Relaxed structures from a DFT study of interstitial Zn in Si (Fd-3m)

They can include metastable forms, forms that only their symmetry keeps from distorting, and reference structures, such as a clean host or a free molecule. Many lattices were held, and may come from another functional. Learned potentials proposed many of the starting structures, and made any amorphous part.

A supercell with the defect (216 Si and 1 Zn atoms, charge +2), relaxed in r2SCAN:
217
Lattice="16.3327 0 0 0 0 16.3327 0 -16.3327 0" pbc="T T T"
Si 0.745 -15.587 0.616
Si 14.229 -2.103 0.621
Si 6.131 -15.651 0.68
Si 11.556 -15.635 0.664
Si 3.424 -12.909 0.691
Si 8.845 -12.927 0.678
Si 14.274 -12.916 0.662
Si 0.682 -10.202 0.68
Si 6.129 -10.204 0.682
Si 11.566 -10.206 0.678
Si 3.405 -7.488 0.678
Si 8.843 -7.49 0.682
Si 14.29 -7.492 0.68
Si 0.697 -4.776 0.664
Si 6.127 -4.767 0.678
Si 11.549 -4.784 0.693
Si 3.416 -2.058 0.663
Si 8.841 -2.043 0.68
Si 4.775 -14.289 2.039
Si 10.198 -14.29 2.044
Si 15.653 -14.246 2.04
Si 2.044 -11.558 2.039
Si 7.487 -11.567 2.041
Si 12.929 -11.56 2.043
Si 4.765 -8.846 2.041
Si 10.207 -8.848 2.042
Si 15.652 -8.847 2.041
Si 2.043 -6.134 2.043
Si 7.485 -6.126 2.041
Si 12.928 -6.136 2.041
Si 4.773 -3.403 2.043
Si 10.197 -3.405 2.04
Si 15.65 -3.448 2.043
Si 2.086 -0.679 2.04
Si 7.486 -0.68 2.042
Si 12.884 -0.682 2.043
Zn 15.658 -0.677 2.036
Si 8.841 -15.652 3.404
Si 3.416 -15.634 3.42
Si 0.698 -12.916 3.42
Si 6.128 -12.927 3.407
Si 11.55 -12.912 3.393
Si 3.406 -10.205 3.407
Si 8.843 -10.205 3.403
Si 14.29 -10.203 3.404
Si 0.681 -7.492 3.404
Si 6.128 -7.49 3.403
Si 11.564 -7.49 3.408
Si 3.421 -4.783 3.392
Si 8.842 -4.768 3.408
Si 14.271 -4.779 3.422
Si 11.554 -2.061 3.422
Si 6.13 -2.042 3.404
Si 14.23 -15.594 3.463
Si 0.74 -2.103 3.464
Si 2.051 -14.28 4.773
Si 7.486 -14.289 4.766
Si 12.869 -14.232 4.826
Si 4.767 -11.565 4.764
Si 10.199 -11.561 4.77
Si 15.65 -11.559 4.765
Si 2.044 -8.847 4.766
Si 7.486 -8.847 4.765
Si 12.928 -8.848 4.766
Si 4.773 -6.134 4.77
Si 10.204 -6.129 4.765
Si 15.653 -6.136 4.766
Si 2.102 -3.465 4.826
Si 7.485 -3.405 4.766
Si 12.918 -3.414 4.775
Si 4.773 -0.682 4.765
Si 10.197 -0.68 4.766
Si 15.651 -0.682 4.809
Si 11.549 -15.665 6.145
Si 0.697 -15.635 6.138
Si 6.127 -15.649 6.128
Si 3.411 -12.921 6.134
Si 8.843 -12.929 6.127
Si 14.301 -12.912 6.144
Si 0.683 -10.205 6.128
Si 6.126 -10.207 6.127
Si 11.566 -10.206 6.128
Si 3.404 -7.49 6.127
Si 8.844 -7.489 6.128
Si 14.286 -7.49 6.129
Si 0.668 -4.784 6.145
Si 6.127 -4.766 6.128
Si 11.558 -4.775 6.136
Si 14.271 -2.061 6.14
Si 3.421 -2.031 6.144
Si 8.842 -2.046 6.129
Si 4.767 -14.29 7.488
Si 10.199 -14.285 7.495
Si 15.65 -14.29 7.496
Si 2.043 -11.565 7.489
Si 7.485 -11.567 7.487
Si 12.924 -11.561 7.495
Si 4.766 -8.847 7.487
Si 10.206 -8.846 7.488
Si 15.652 -8.847 7.487
Si 2.048 -6.134 7.495
Si 7.486 -6.127 7.488
Si 12.928 -6.129 7.49
Si 4.772 -3.408 7.495
Si 10.204 -3.404 7.49
Si 15.653 -3.405 7.497
Si 2.043 -0.682 7.495
Si 7.485 -0.68 7.487
Si 12.928 -0.68 7.497
Si 3.406 -15.649 8.849
Si 0.684 -12.927 8.849
Si 6.126 -12.928 8.848
Si 3.404 -10.206 8.848
Si 8.846 -10.208 8.848
Si 6.125 -7.487 8.848
Si 11.566 -7.489 8.85
Si 8.844 -4.767 8.85
Si 8.843 -15.654 8.851
Si 14.29 -15.652 8.853
Si 11.567 -12.929 8.851
Si 14.291 -10.205 8.851
Si 0.679 -7.49 8.851
Si 3.404 -4.766 8.851
Si 14.286 -4.768 8.851
Si 0.681 -2.043 8.853
Si 6.128 -2.042 8.851
Si 11.564 -2.047 8.851
Si 2.045 -14.288 10.206
Si 7.487 -14.288 10.207
Si 12.928 -14.289 10.208
Si 4.767 -11.566 10.206
Si 10.206 -11.567 10.209
Si 15.653 -11.568 10.207
Si 2.045 -8.846 10.207
Si 7.486 -8.846 10.207
Si 12.928 -8.847 10.208
Si 4.766 -6.126 10.209
Si 10.206 -6.127 10.207
Si 15.652 -6.126 10.209
Si 2.044 -3.405 10.208
Si 7.486 -3.404 10.208
Si 12.928 -3.405 10.209
Si 4.765 -0.68 10.207
Si 10.207 -0.681 10.209
Si 15.652 -0.68 10.208
Si 0.682 -15.651 11.563
Si 6.129 -15.653 11.565
Si 11.565 -15.649 11.567
Si 3.405 -12.928 11.564
Si 8.846 -12.928 11.568
Si 14.287 -12.927 11.566
Si 0.68 -10.204 11.565
Si 6.125 -10.207 11.568
Si 11.567 -10.207 11.568
Si 3.404 -7.487 11.568
Si 8.845 -7.487 11.569
Si 14.291 -7.49 11.566
Si 0.683 -4.767 11.567
Si 6.126 -4.766 11.568
Si 11.566 -4.767 11.567
Si 3.406 -2.045 11.566
Si 8.843 -2.042 11.566
Si 14.29 -2.043 11.564
Si 4.775 -14.283 12.919
Si 10.205 -14.29 12.927
Si 15.655 -14.289 12.919
Si 2.05 -11.558 12.919
Si 7.488 -11.566 12.927
Si 12.929 -11.565 12.927
Si 4.767 -8.845 12.927
Si 10.206 -8.847 12.928
Si 15.653 -8.846 12.929
Si 2.043 -6.127 12.927
Si 7.485 -6.126 12.928
Si 12.924 -6.134 12.921
Si 4.767 -3.403 12.927
Si 10.199 -3.409 12.922
Si 15.65 -3.404 12.921
Si 2.044 -0.678 12.919
Si 7.487 -0.68 12.929
Si 12.929 -0.682 12.921
Si 3.424 -15.663 14.27
Si 8.844 -15.649 14.288
Si 14.274 -15.634 14.278
Si 0.67 -12.909 14.27
Si 6.13 -12.927 14.289
Si 11.56 -12.921 14.282
Si 3.405 -10.203 14.289
Si 8.846 -10.207 14.29
Si 14.287 -10.205 14.288
Si 0.684 -7.488 14.288
Si 6.126 -7.487 14.29
Si 11.567 -7.49 14.29
Si 3.411 -4.772 14.282
Si 8.843 -4.766 14.29
Si 14.301 -4.783 14.273
Si 0.698 -2.058 14.278
Si 6.128 -2.045 14.288
Si 11.55 -2.032 14.273
Si 7.487 -14.288 15.649
Si 12.92 -14.281 15.642
Si 2.109 -14.225 15.585
Si 4.775 -11.558 15.644
Si 15.655 -11.558 15.65
Si 2.045 -8.846 15.649
Si 7.487 -8.846 15.649
Si 10.199 -6.134 15.646
Si 12.868 -3.466 15.592
Si 2.051 -3.412 15.642
Si 4.775 -0.678 15.65
Si 15.653 -0.679 15.607
Si 10.205 -11.566 15.651
Si 12.928 -8.847 15.65
Si 4.767 -6.127 15.651
Si 15.651 -6.134 15.651
Si 7.485 -3.405 15.65
Si 10.198 -0.682 15.651
